Relaxed structures from a DFT study of a Si vacancy near the interface of SiO2 on Si(110)

They can include metastable forms and reference structures, such as a clean host or a free molecule. Learned potentials proposed many of the starting structures, and made any amorphous part.

A periodic cell (H6O73Si151, charge -2), relaxed in r2SCAN:
230
Lattice="10.8886 0 0 0 11.5491 0 -0.1241 0.8352 31.0585" pbc="T T T"
Si 1.479 4.102 0.532
Si 1.473 0.331 0.638
Si 7.903 2.167 0.635
Si 2.83 6.051 0.699
Si 7.931 6.097 0.653
Si 1.408 7.908 0.689
Si 2.695 9.88 0.733
Si 6.591 0.223 0.834
Si 2.88 2.216 0.776
Si 8.035 9.937 0.819
Si 6.649 4.143 0.868
Si 6.652 8.046 0.879
Si -0.003 4.125 2.445
Si 10.873 0.31 2.517
Si 9.467 2.209 2.457
Si 9.485 6.051 2.471
Si 10.851 7.97 2.567
Si 9.506 9.921 2.637
Si 4.038 6.045 2.716
Si 3.963 9.896 2.722
Si 5.321 0.262 2.775
Si 4.024 2.221 2.8
Si 5.381 4.13 2.811
Si 5.351 8.002 2.798
Si 1.262 0.294 4.537
Si 8.156 2.206 4.488
Si 1.252 4.136 4.493
Si 8.16 6.052 4.493
Si 6.784 0.281 4.6
Si 2.611 2.218 4.635
Si 6.804 4.131 4.642
Si 2.625 6.051 4.58
Si 1.265 7.973 4.555
Si 6.795 7.98 4.627
Si 2.607 9.908 4.612
Si 8.153 9.91 4.581
Si 5.395 0.287 6.509
Si 10.827 0.287 6.493
Si 4.027 2.215 6.518
Si 9.463 2.206 6.468
Si 5.409 4.132 6.547
Si 10.819 4.135 6.453
Si 4.027 6.05 6.488
Si 9.461 6.06 6.475
Si 5.396 7.979 6.526
Si 10.827 7.977 6.505
Si 4.022 9.908 6.51
Si 9.475 9.908 6.521
Si 1.314 0.288 8.422
Si 6.737 0.284 8.442
Si 2.679 2.215 8.438
Si 8.103 2.21 8.417
Si 1.306 4.134 8.384
Si 2.682 6.053 8.418
Si 8.101 6.059 8.422
Si 1.315 7.976 8.429
Si 8.101 9.907 8.435
Si 6.739 4.133 8.494
Si 6.735 7.983 8.463
Si 2.676 9.907 8.452
Si 10.831 4.137 10.311
Si 9.483 9.905 10.343
Si 5.386 0.283 10.372
Si 10.835 0.287 10.351
Si 4.029 2.216 10.365
Si 9.466 2.212 10.353
Si 5.404 4.134 10.449
Si 4.033 6.053 10.351
Si 9.463 6.057 10.355
Si 5.391 7.985 10.401
Si 10.837 7.978 10.358
Si 4.018 9.906 10.399
Si 1.292 4.144 12.239
Si 2.655 2.212 12.265
Si 8.115 2.226 12.304
Si 8.114 6.04 12.307
Si 2.671 6.064 12.258
Si 1.29 7.968 12.305
Si 6.777 7.988 12.32
Si 2.648 9.91 12.334
Si 8.146 9.905 12.275
Si 1.288 11.844 12.294
Si 6.782 11.826 12.272
Si 6.726 4.133 12.431
Si 4.09 2.233 14.116
Si 4.097 6.046 14.126
Si 10.815 4.13 14.161
Si 10.816 7.936 14.245
Si 5.409 7.993 14.247
Si 4.055 9.921 14.247
Si 9.519 9.898 14.198
Si 5.42 11.851 14.182
Si 10.82 11.871 14.237
Si 9.419 2.24 14.278
Si 9.385 6.02 14.297
Si 5.456 4.129 14.463
Si 1.519 4.112 15.892
Si 2.756 6.08 16.02
Si 2.83 2.172 16.066
Si 1.338 7.977 16.146
Si 8.101 9.906 16.059
Si 1.357 11.873 16.128
Si 6.851 11.858 16.061
Si 8.041 2.359 16.22
Si 7.88 5.918 16.187
Si 6.731 8.004 16.221
Si 2.684 9.916 16.187
Si 6.233 4.138 16.987
Si 4.556 2.388 17.67
Si 4.394 5.774 17.675
Si 0.241 4.226 17.771
Si 9.563 5.981 17.811
Si 9.7 2.356 17.958
Si 10.726 8.006 17.971
Si 9.452 9.991 17.958
Si 5.489 11.804 17.954
Si -0.017 11.855 18.049
Si 5.25 7.913 18.118
Si 4.011 9.989 18.173
O 6.771 4.161 18.662
H 3.936 2.761 18.975
O 3.683 5.287 19.109
O 1.153 4.418 19.157
O 8.918 5.558 19.296
O 6.455 11.714 19.312
O 8.923 2.805 19.365
O 8.561 10.065 19.363
O 0.885 11.639 19.426
Si 8.083 4.187 19.584
O 6.036 7.631 19.581
O 3.159 10.313 19.579
Si 2.306 5.239 19.936
Si 0.613 7.826 20.152
Si 7.434 10.828 20.223
O 1.834 6.75 20.28
Si 1.779 10.67 20.354
O 1.064 9.276 20.755
H 10.392 7.393 21.022
Si 6.069 8.178 21.082
O 6.647 9.688 21.075
O 7.878 4.237 21.194
O 8.085 11.843 21.313
O 2.549 4.5 21.363
O 4.598 8.249 21.784
O 1.912 11.428 21.783
O 6.919 7.202 22.088
O 4.954 3.937 22.336
O 3.076 2.086 22.359
Si 3.353 3.678 22.455
Si 8.568 4.57 22.601
Si 7.682 0.775 22.793
O 6.605 1.968 22.818
O 9.107 6.103 22.769
Si 2.047 0.989 22.937
O 9.805 3.611 22.999
Si 8.057 7.245 23.247
O 0.67 1.718 23.396
Si 6.054 3.369 23.382
Si 4.43 8.348 23.383
O 8.407 8.838 23.418
O 9.015 1.17 23.605
O 7.325 4.338 23.637
O 6.971 11.119 23.572
O 3.223 9.332 23.773
Si 10.137 2.291 23.878
H 0.37 9.649 23.936
O 2.907 4.068 23.984
O 4.063 6.88 23.987
O 5.809 8.88 24.064
Si 7.219 9.669 24.188
O 2.614 11.801 24.274
O 5.28 3.228 24.814
O 7.78 6.856 24.822
O 0.799 9.881 24.763
Si 2.371 10.275 24.772
Si 3.835 3.792 25.29
O 10.07 2.634 25.477
Si 3.548 6.691 25.511
O 1.946 6.936 25.609
O 7.61 9.891 25.746
O 10.226 7.184 25.933
O 9.003 4.921 26.143
O 3.954 5.221 26.057
Si 8.749 6.513 26.073
O 3.168 2.693 26.258
O 2.855 10.065 26.31
H 6.675 12.22 26.264
O 4.291 7.826 26.381
Si 9.428 3.471 26.703
Si 0.759 7.07 26.693
Si 6.774 10.85 26.765
O 5.316 10.223 26.954
Si 4.042 9.269 27.068
O 8.114 2.807 27.403
O 8.058 7.075 27.423
O 1.334 1.318 27.591
Si 2.608 2.3 27.707
O 0.829 5.798 27.675
O 1.015 8.326 27.669
O 10.464 3.594 27.949
O 7.47 10.848 28.227
O 9.839 12.024 28.37
O 2.15 3.655 28.476
O 9.682 9.419 28.511
O 3.722 1.517 28.59
Si 0.763 4.485 28.585
O 3.829 8.912 28.637
O 7.367 4.965 28.712
Si 7.439 3.365 28.771
Si 7.374 6.566 28.788
Si 0.517 12.13 28.769
O 5.912 2.859 28.857
O 5.855 7.132 28.88
Si 0.361 9.184 28.852
O 1.101 10.625 28.933
Si 8.915 10.792 28.896
Si 4.718 8 29.645
Si 4.774 2.075 29.684
O 8.282 2.922 30.096
O 0.523 4.863 30.143
O 8.25 7.005 30.093
O 0.648 1.34 30.195
O 0.481 8.505 30.311
O 3.713 7.007 30.44
O 5.49 0.906 30.542
O 8.818 10.871 30.501
H 3.509 10.718 30.646
O 3.964 3.045 30.693
O 5.481 8.998 30.658
H 5.559 5.039 30.8

A periodic cell (H6O73Si151, charge -2), relaxed in r2SCAN:
230
Lattice="10.8886 0 0 0 11.5491 0 -0.1241 0.8352 31.0585" pbc="T T T"
Si 1.524 4.092 0.534
Si 1.505 0.314 0.624
Si 7.933 2.154 0.628
Si 7.963 6.081 0.636
Si 2.868 6.042 0.693
Si 1.438 7.894 0.679
Si 2.727 9.865 0.72
Si 6.624 0.208 0.833
Si 2.913 2.197 0.769
Si 6.676 4.129 0.85
Si 8.069 9.925 0.81
Si 6.686 8.032 0.86
Si 9.499 2.197 2.441
Si 0.029 4.112 2.439
Si 0.013 0.296 2.501
Si 9.515 6.038 2.455
Si -0.007 7.956 2.558
Si 9.536 9.907 2.629
Si 4.067 6.038 2.712
Si 3.992 9.882 2.709
Si 5.349 0.249 2.769
Si 4.051 2.207 2.794
Si 5.405 4.119 2.789
Si 5.384 7.991 2.782
Si 1.287 0.281 4.522
Si 8.183 2.195 4.465
Si 1.28 4.125 4.491
Si 8.186 6.041 4.473
Si 1.29 7.963 4.548
Si 6.811 0.271 4.592
Si 2.635 2.205 4.629
Si 6.83 4.12 4.614
Si 2.65 6.042 4.575
Si 6.822 7.969 4.615
Si 2.634 9.896 4.598
Si 8.178 9.899 4.572
Si 9.487 2.196 6.441
Si 5.419 0.276 6.502
Si 10.847 0.274 6.475
Si 4.049 2.204 6.513
Si 5.43 4.123 6.513
Si 10.843 4.125 6.452
Si 4.049 6.041 6.485
Si 9.487 6.05 6.453
Si 5.42 7.968 6.514
Si 10.848 7.969 6.495
Si 4.047 9.897 6.496
Si 9.492 9.896 6.516
Si 1.334 0.274 8.402
Si 6.756 0.276 8.439
Si 2.694 2.203 8.432
Si 8.127 2.197 8.383
Si 1.325 4.124 8.392
Si 6.768 4.125 8.444
Si 2.696 6.045 8.416
Si 8.127 6.054 8.394
Si 1.334 7.97 8.419
Si 2.697 9.896 8.434
Si 8.116 9.896 8.434
Si 6.751 7.966 8.457
Si 9.49 2.201 10.31
Si -0.042 4.126 10.324
Si 9.496 6.061 10.323
Si 9.495 9.901 10.344
Si -0.031 11.826 10.33
Si 4.039 2.204 10.363
Si 5.411 4.124 10.373
Si 4.023 6.031 10.365
Si -0.019 7.987 10.359
Si 5.396 7.964 10.395
Si 4.043 9.896 10.376
Si 5.398 11.819 10.369
Si 8.132 2.181 12.237
Si 2.67 2.206 12.28
Si 1.242 4.088 12.309
Si 6.775 4.121 12.294
Si 2.639 6.034 12.282
Si 8.134 6.053 12.251
Si 1.345 7.999 12.301
Si 6.782 7.994 12.312
Si 2.728 9.933 12.336
Si 8.15 9.912 12.278
Si 1.33 11.825 12.264
Si 6.761 11.824 12.281
Si 4.11 2.191 14.137
Si 10.683 3.978 14.231
Si 5.398 4.156 14.219
Si 9.477 6.024 14.186
Si 4.077 6.11 14.152
Si -0.028 7.946 14.229
Si 5.411 8.054 14.248
Si 9.516 9.87 14.21
Si -0.043 11.808 14.172
Si 5.63 0.415 14.345
Si 9.258 1.998 14.289
Si 4.147 10.041 14.268
Si 1.421 4.077 15.952
Si 7.988 6.039 16.006
Si 2.676 6.058 16.019
Si 7.56 1.118 16.106
Si 2.779 2.169 16.061
Si 6.809 3.965 16.075
Si 8.11 10.185 16.066
Si 1.319 11.861 16.11
Si 1.33 7.999 16.179
Si 6.761 8.129 16.195
Si 2.72 9.951 16.177
Si 5.792 0.485 17.836
Si 9.425 2.146 17.803
Si 0.059 4.065 17.794
Si 9.48 5.897 17.774
Si 4 6.038 17.948
Si 9.467 9.952 17.942
Si 4.174 2.226 17.974
Si 5.439 4.193 17.967
Si 10.668 7.924 18.001
Si 4.2 10.162 18.048
Si 5.289 8.014 18.109
Si -0.011 11.807 18.083
O 8.517 2.725 19.082
O 8.614 5.492 19.14
H 3.308 2.128 19.192
O 0.885 4.255 19.258
O 2.99 5.927 19.256
O 8.553 10.073 19.341
O 6.493 11.783 19.333
O 6.341 4.188 19.379
O 0.97 11.57 19.402
O 3.417 10.575 19.481
O 6.076 7.693 19.564
Si 7.929 4.117 19.658
Si 1.816 5.261 20.131
Si 0.432 7.947 20.24
Si 7.467 10.864 20.221
Si 1.991 10.672 20.268
O 1.496 9.152 20.534
O 0.978 6.495 20.769
Si 6.104 8.221 21.074
H 10.117 8.226 21.06
O 6.665 9.736 21.084
O 8.278 4.065 21.229
O 8.143 11.861 21.316
O 2.458 4.441 21.376
O 2.021 11.379 21.737
O 4.627 8.262 21.772
O 6.957 7.227 22.068
O 4.929 3.962 22.309
O 3.099 2.065 22.363
Si 3.331 3.662 22.452
Si 8.716 4.577 22.666
O 9.164 6.145 22.749
Si 7.704 0.822 22.776
O 6.592 1.989 22.758
Si 2.083 0.935 22.907
O 9.963 3.717 23.221
Si 8.089 7.259 23.236
Si 6.068 3.401 23.326
O 0.69 1.649 23.365
Si 4.452 8.346 23.371
O 8.419 8.85 23.436
O 9.004 1.289 23.595
O 7.355 4.362 23.554
O 7.02 11.161 23.578
O 3.204 9.271 23.775
Si 10.216 2.286 23.934
O 2.914 4.051 23.99
O 4.122 6.866 23.975
O 5.817 8.923 24.046
Si 7.235 9.702 24.182
O 2.651 11.771 24.26
H 0.414 9.153 24.441
O 0.782 10.012 24.655
O 5.323 3.267 24.777
O 7.826 6.828 24.807
Si 2.38 10.254 24.758
Si 3.87 3.789 25.278
Si 3.595 6.69 25.498
O 10.165 2.544 25.552
O 1.991 6.963 25.598
O 7.611 9.905 25.747
O 10.279 7.153 25.904
O 9.072 4.876 26.118
O 3.971 5.217 26.051
Si 8.799 6.47 26.051
O 3.239 2.676 26.256
O 2.876 10.028 26.294
H 6.672 12.233 26.272
O 4.35 7.82 26.364
Si 9.483 3.432 26.721
Si 0.803 7.034 26.691
Si 6.784 10.864 26.772
O 5.329 10.232 26.977
Si 4.071 9.254 27.061
O 8.151 2.786 27.4
O 8.119 7.032 27.406
O 1.381 1.295 27.571
O 0.892 5.75 27.644
Si 2.658 2.274 27.696
O 1.021 8.291 27.67
O 10.491 3.581 27.986
O 7.497 10.863 28.224
O 9.879 12.015 28.355
O 2.193 3.623 28.472
O 9.7 9.414 28.502
O 3.761 1.485 28.586
Si 0.813 4.459 28.589
O 3.849 8.875 28.624
O 7.393 4.943 28.698
Si 0.557 12.111 28.75
O 5.943 2.835 28.848
Si 7.469 3.344 28.764
Si 7.414 6.543 28.771
Si 0.376 9.167 28.847
O 5.899 7.121 28.857
O 1.129 10.602 28.912
Si 8.944 10.795 28.888
Si 4.755 7.979 29.631
Si 4.809 2.051 29.68
O 8.312 2.904 30.089
O 0.581 4.866 30.137
O 8.288 6.983 30.076
O 0.691 1.322 30.175
O 0.496 8.493 30.308
O 3.761 6.985 30.437
O 5.527 0.885 30.539
O 8.854 10.873 30.493
O 5.519 8.985 30.636
H 3.538 10.7 30.63
O 3.997 3.022 30.687
H 5.595 5.02 30.774

A periodic cell (H6O73Si151, charge -1, net moment 1 μB), relaxed in r2SCAN:
230
Lattice="10.8886 0 0 0 11.5491 0 -0.1241 0.8352 31.0585" pbc="T T T"
Si 1.543 4.104 0.544
Si 1.519 0.329 0.628
Si 7.981 6.105 0.622
Si 7.942 2.179 0.668
Si 2.886 6.059 0.694
Si 1.457 7.911 0.69
Si 2.744 9.883 0.735
Si 2.925 2.21 0.791
Si 8.085 9.947 0.809
Si 6.644 0.228 0.867
Si 6.689 4.158 0.861
Si 6.702 8.054 0.855
Si 0.024 0.319 2.511
Si 9.511 2.222 2.486
Si 0.042 4.136 2.45
Si 9.527 6.062 2.455
Si 0.009 7.977 2.567
Si 9.552 9.928 2.632
Si 4.082 6.059 2.72
Si 4.008 9.906 2.726
Si 5.364 0.272 2.799
Si 4.068 2.229 2.813
Si 5.422 4.143 2.804
Si 5.399 8.013 2.783
Si 1.296 0.309 4.536
Si 8.198 2.221 4.524
Si 1.289 4.151 4.503
Si 8.2 6.068 4.477
Si 6.828 0.296 4.62
Si 2.645 2.232 4.641
Si 6.845 4.147 4.631
Si 2.663 6.066 4.585
Si 1.305 7.989 4.557
Si 6.833 7.995 4.62
Si 2.645 9.925 4.614
Si 8.193 9.923 4.578
Si 5.434 0.31 6.525
Si 10.859 0.307 6.496
Si 4.059 2.233 6.523
Si 9.497 2.226 6.521
Si 5.44 4.149 6.525
Si 10.853 4.154 6.466
Si 4.059 6.068 6.497
Si 9.498 6.082 6.458
Si -0.024 7.998 6.504
Si 5.425 8 6.519
Si 4.057 9.934 6.512
Si 9.508 9.926 6.523
Si 1.336 0.315 8.428
Si 2.706 2.234 8.442
Si 1.331 4.15 8.403
Si 2.707 6.072 8.431
Si 8.124 6.084 8.391
Si 1.354 8.005 8.426
Si 8.126 9.932 8.437
Si 6.771 0.314 8.463
Si 8.142 2.234 8.499
Si 6.773 4.152 8.457
Si 6.758 8.008 8.457
Si 2.711 9.941 8.455
Si 10.846 4.152 10.332
Si 9.498 6.085 10.305
Si -0.03 8.011 10.339
Si 9.505 9.939 10.345
Si -0.04 0.323 10.358
Si 5.433 0.325 10.399
Si 4.049 2.235 10.373
Si 5.427 4.151 10.386
Si 4.054 6.075 10.369
Si 5.406 8.016 10.396
Si 4.05 9.954 10.403
Si 9.474 2.237 10.5
Si 8.154 6.082 12.236
Si 1.266 0.332 12.313
Si 2.651 2.234 12.267
Si 6.8 4.147 12.303
Si 1.288 4.154 12.268
Si 2.66 6.086 12.27
Si 1.312 8.02 12.28
Si 6.813 8.026 12.293
Si 2.654 9.955 12.317
Si 8.168 9.952 12.278
Si 6.808 11.876 12.324
Si 8.181 2.245 12.575
Si 4.073 2.213 14.126
Si 4.098 6.124 14.131
Si -0.044 4.135 14.226
Si 5.393 4.158 14.178
Si 9.508 6.093 14.156
Si -0.038 8.025 14.215
Si 5.436 8.033 14.205
Si 4.046 9.928 14.223
Si 9.495 9.958 14.226
Si 5.409 11.847 14.204
Si 10.809 11.925 14.283
Si 9.442 2.293 14.806
Si 1.562 4.179 15.935
Si 6.829 3.959 15.989
Si 8.01 6.005 15.958
Si 2.777 6.13 16.038
Si 6.8 0.485 16.065
Si 2.799 2.191 16.075
Si 8.007 10.01 16.051
Si 1.399 11.843 16.101
Si 1.321 7.998 16.152
Si 6.709 8.016 16.192
Si 2.714 9.899 16.171
Si 9.758 2.385 17.465
Si 9.503 5.957 17.721
Si 0.235 4.262 17.776
Si 5.507 4.08 17.947
Si 10.647 7.991 17.937
Si 9.403 10.003 17.898
Si -0.041 11.85 17.946
Si 4.127 2.192 18.026
Si 4.077 5.97 17.973
Si 5.471 11.81 17.985
Si 5.282 7.95 18.141
Si 3.99 9.993 18.164
O 8.53 2.805 18.527
O 8.648 5.5 19.074
H 3.208 2.24 19.206
O 6.432 4.094 19.34
O 0.958 4.368 19.274
O 3.134 5.879 19.326
O 8.579 10.109 19.335
O 6.429 11.687 19.333
O 0.778 11.691 19.384
Si 8.041 4.048 19.476
O 3.045 10.306 19.503
O 6.12 7.671 19.559
Si 1.88 5.347 20.181
Si 0.224 7.937 20.215
Si 7.455 10.833 20.23
Si 1.68 10.694 20.299
O 1.045 6.621 20.723
O 0.944 9.311 20.69
H 9.793 7.909 20.874
O 8.535 3.841 21.008
Si 6.122 8.169 21.082
O 6.712 9.675 21.094
O 8.108 11.873 21.29
O 2.392 4.533 21.476
O 1.892 11.429 21.718
O 4.637 8.227 21.755
O 6.946 7.146 22.051
O 2.983 2.09 22.331
O 4.867 3.91 22.251
Si 3.274 3.669 22.481
Si 8.762 4.477 22.475
O 9.166 6.056 22.575
O 6.499 1.899 22.74
Si 7.66 0.78 22.772
Si 2.016 0.941 22.918
Si 6.036 3.361 23.236
O 9.952 3.679 23.211
Si 8.123 7.152 23.175
O 7.342 4.311 23.261
O 0.63 1.601 23.428
Si 4.467 8.31 23.361
O 8.449 8.746 23.394
O 7.046 11.067 23.54
O 8.93 1.296 23.601
O 3.248 9.276 23.754
Si 10.161 2.261 23.962
O 2.928 4.024 24.037
O 4.104 6.84 23.965
O 5.855 8.839 24.024
Si 7.276 9.61 24.151
O 2.663 11.764 24.223
H 0.445 9.125 24.483
O 0.813 9.999 24.622
O 5.381 3.321 24.733
O 7.897 6.699 24.739
Si 2.408 10.248 24.737
Si 3.929 3.787 25.297
Si 3.611 6.679 25.504
O 10.125 2.504 25.573
O 2.007 6.943 25.617
O 7.658 9.829 25.713
O 10.296 7.127 25.906
Si 8.825 6.425 26.04
O 4.012 5.216 26.066
O 9.093 4.839 26.156
H 6.765 12.185 26.18
O 3.347 2.656 26.284
O 4.374 7.821 26.345
O 2.904 10.029 26.272
Si 0.816 7.017 26.707
Si 6.842 10.827 26.716
Si 9.49 3.397 26.763
O 5.37 10.23 26.918
Si 4.107 9.261 27.035
O 8.105 7.016 27.366
O 8.161 2.767 27.455
O 1.427 1.293 27.567
Si 2.708 2.268 27.707
O 0.891 5.735 27.66
O 1.034 8.281 27.678
O 10.525 3.54 28.005
O 7.536 10.853 28.177
O 9.915 12.017 28.347
O 2.229 3.624 28.462
O 9.725 9.416 28.514
O 3.786 1.477 28.625
Si 0.838 4.439 28.599
O 3.888 8.9 28.602
O 7.416 4.95 28.717
Si 0.594 12.113 28.744
Si 7.484 3.352 28.808
Si 7.427 6.551 28.757
O 5.958 2.85 28.893
O 5.912 7.129 28.853
Si 0.401 9.169 28.853
O 1.161 10.601 28.908
Si 8.968 10.803 28.875
Si 4.775 7.999 29.622
Si 4.826 2.058 29.716
O 8.332 2.926 30.135
O 0.607 4.849 30.147
O 8.301 7.007 30.061
O 0.723 1.325 30.171
O 0.52 8.507 30.32
O 3.77 7.018 30.434
O 8.845 10.905 30.479
O 5.542 0.897 30.581
O 5.539 9.004 30.63
H 3.56 10.717 30.649
O 4.01 3.035 30.714
H 5.601 5.035 30.791

A periodic cell (H6O73Si151, charge -1, net moment 1 μB), relaxed in r2SCAN:
230
Lattice="10.8886 0 0 0 11.5491 0 -0.1241 0.8352 31.0585" pbc="T T T"
Si 1.538 4.096 0.545
Si 1.519 0.322 0.63
Si 7.978 6.097 0.622
Si 7.939 2.17 0.674
Si 2.882 6.049 0.698
Si 1.457 7.904 0.682
Si 2.743 9.876 0.736
Si 2.922 2.205 0.796
Si 8.082 9.939 0.809
Si 6.639 0.22 0.869
Si 6.688 4.149 0.863
Si 6.699 8.046 0.856
Si 0.022 0.31 2.513
Si 9.509 2.212 2.49
Si 0.038 4.128 2.452
Si 9.525 6.054 2.455
Si 0.006 7.969 2.561
Si 9.549 9.919 2.632
Si 4.08 6.051 2.723
Si 4.005 9.897 2.728
Si 5.362 0.263 2.802
Si 4.067 2.222 2.817
Si 5.42 4.135 2.806
Si 5.397 8.005 2.785
Si 1.295 0.299 4.537
Si 8.197 2.212 4.527
Si 1.287 4.142 4.503
Si 8.198 6.059 4.478
Si 6.827 0.286 4.622
Si 2.643 2.223 4.644
Si 6.844 4.138 4.633
Si 2.661 6.057 4.587
Si 1.303 7.979 4.554
Si 6.831 7.986 4.621
Si 2.643 9.915 4.615
Si 8.191 9.914 4.58
Si 5.432 0.3 6.526
Si 10.858 0.297 6.498
Si 4.058 2.223 6.525
Si 9.497 2.216 6.523
Si 5.439 4.14 6.527
Si 10.852 4.144 6.468
Si 4.058 6.058 6.498
Si 9.498 6.072 6.459
Si -0.024 7.988 6.503
Si 5.424 7.99 6.52
Si 4.056 9.923 6.514
Si 9.508 9.916 6.524
Si 1.337 0.305 8.43
Si 2.706 2.224 8.444
Si 1.331 4.14 8.404
Si 2.708 6.062 8.433
Si 8.125 6.074 8.392
Si 1.354 7.995 8.426
Si 8.126 9.922 8.437
Si 6.771 0.303 8.464
Si 8.142 2.223 8.501
Si 6.773 4.142 8.459
Si 6.758 7.998 8.458
Si 2.711 9.931 8.457
Si 10.846 4.142 10.333
Si 9.499 6.075 10.306
Si -0.03 8.001 10.339
Si 9.505 9.928 10.345
Si -0.039 0.313 10.36
Si 5.433 0.315 10.401
Si 4.05 2.225 10.375
Si 5.429 4.14 10.388
Si 4.055 6.065 10.371
Si 5.407 8.006 10.397
Si 4.051 9.943 10.406
Si 9.475 2.226 10.501
Si 8.155 6.072 12.238
Si 2.653 2.224 12.269
Si 1.289 4.144 12.269
Si 6.801 4.136 12.306
Si 2.661 6.076 12.271
Si 1.312 8.01 12.28
Si 6.814 8.016 12.294
Si 2.654 9.944 12.32
Si 8.169 9.942 12.278
Si 1.268 11.871 12.315
Si 6.809 11.866 12.325
Si 8.183 2.234 12.576
Si 4.075 2.205 14.128
Si 4.099 6.114 14.132
Si -0.043 4.128 14.228
Si 5.394 4.149 14.181
Si 9.507 6.084 14.158
Si -0.037 8.016 14.216
Si 5.436 8.025 14.206
Si 4.046 9.92 14.226
Si 9.496 9.949 14.227
Si 5.41 11.839 14.206
Si 10.811 11.916 14.284
Si 9.445 2.285 14.806
Si 1.564 4.172 15.935
Si 6.83 3.947 15.993
Si 8.009 5.995 15.96
Si 2.78 6.123 16.039
Si 6.794 0.475 16.072
Si 2.801 2.184 16.077
Si 8.005 10.002 16.051
Si 1.4 11.836 16.104
Si 1.324 7.99 16.152
Si 6.708 8.008 16.193
Si 2.716 9.893 16.177
Si 9.757 2.377 17.465
Si 9.504 5.951 17.721
Si 0.235 4.255 17.774
Si 5.508 4.074 17.949
Si 10.65 7.985 17.935
Si 9.403 9.994 17.896
Si -0.044 11.842 17.946
Si 4.125 2.188 18.031
Si 4.078 5.963 17.974
Si 5.465 11.803 17.994
Si 5.283 7.944 18.143
Si 3.985 9.984 18.176
O 8.531 2.799 18.528
O 8.649 5.495 19.075
H 3.203 2.236 19.208
O 6.434 4.088 19.342
O 0.958 4.358 19.272
O 3.132 5.874 19.326
O 8.578 10.098 19.333
O 6.431 11.683 19.337
O 0.769 11.674 19.389
Si 8.043 4.044 19.477
O 3.034 10.289 19.515
O 6.129 7.663 19.556
Si 1.881 5.336 20.181
Si 0.22 7.921 20.215
Si 7.457 10.824 20.228
Si 1.667 10.679 20.306
O 1.043 6.607 20.725
O 0.929 9.298 20.712
H 9.786 7.888 20.868
O 8.541 3.837 21.007
Si 6.131 8.159 21.08
O 6.712 9.669 21.092
O 8.119 11.859 21.289
O 2.396 4.518 21.471
O 1.86 11.411 21.734
O 4.647 8.211 21.753
O 6.961 7.141 22.046
O 4.874 3.892 22.244
O 2.988 2.074 22.32
Si 3.28 3.655 22.476
Si 8.766 4.471 22.476
O 9.175 6.048 22.581
O 6.517 1.892 22.736
Si 7.671 0.767 22.77
Si 2.021 0.936 22.921
Si 6.044 3.35 23.232
O 9.952 3.665 23.21
Si 8.132 7.147 23.177
O 7.344 4.306 23.259
O 0.64 1.597 23.445
Si 4.479 8.298 23.36
O 8.461 8.743 23.392
O 7.052 11.057 23.538
O 8.949 1.269 23.596
O 3.271 9.281 23.743
H 0.428 9.558 23.932
Si 10.163 2.253 23.968
O 2.936 4.006 24.032
O 4.108 6.832 23.964
O 5.867 8.825 24.023
Si 7.285 9.601 24.154
O 2.668 11.746 24.216
O 5.387 3.301 24.727
O 7.888 6.697 24.737
O 0.853 9.84 24.744
Si 2.426 10.229 24.746
Si 3.938 3.773 25.293
Si 3.609 6.664 25.501
O 10.117 2.495 25.577
O 2.009 6.905 25.612
O 7.665 9.824 25.713
O 10.283 7.1 25.908
Si 8.814 6.413 26.04
O 9.06 4.821 26.147
O 4.03 5.202 26.057
H 6.752 12.17 26.182
O 3.351 2.646 26.281
O 4.364 7.812 26.342
O 2.92 10.04 26.28
Si 0.81 7.026 26.687
Si 6.844 10.814 26.721
Si 9.481 3.392 26.765
O 5.382 10.202 26.935
Si 4.108 9.248 27.043
O 8.09 7.005 27.364
O 8.161 2.751 27.465
O 1.424 1.298 27.567
Si 2.704 2.272 27.705
O 0.883 5.759 27.673
O 1.04 8.294 27.652
O 10.523 3.552 27.998
O 7.542 10.85 28.179
O 2.227 3.635 28.448
O 9.918 12.014 28.352
O 9.73 9.412 28.517
O 3.778 1.481 28.628
Si 0.836 4.452 28.592
O 3.88 8.883 28.608
O 7.42 4.939 28.724
Si 0.597 12.111 28.745
Si 7.484 3.341 28.815
Si 7.422 6.54 28.758
Si 0.411 9.166 28.839
O 5.956 2.844 28.899
O 5.906 7.112 28.858
O 1.167 10.601 28.905
Si 8.974 10.798 28.879
Si 4.771 7.984 29.627
Si 4.82 2.056 29.72
O 8.332 2.914 30.142
O 0.606 4.84 30.148
O 8.296 7.001 30.061
O 0.727 1.322 30.173
O 0.537 8.496 30.304
O 3.769 7.003 30.442
O 8.846 10.898 30.482
O 5.533 0.892 30.585
O 5.535 8.992 30.63
O 4.006 3.035 30.717
H 3.561 10.712 30.651
H 5.599 5.025 30.793
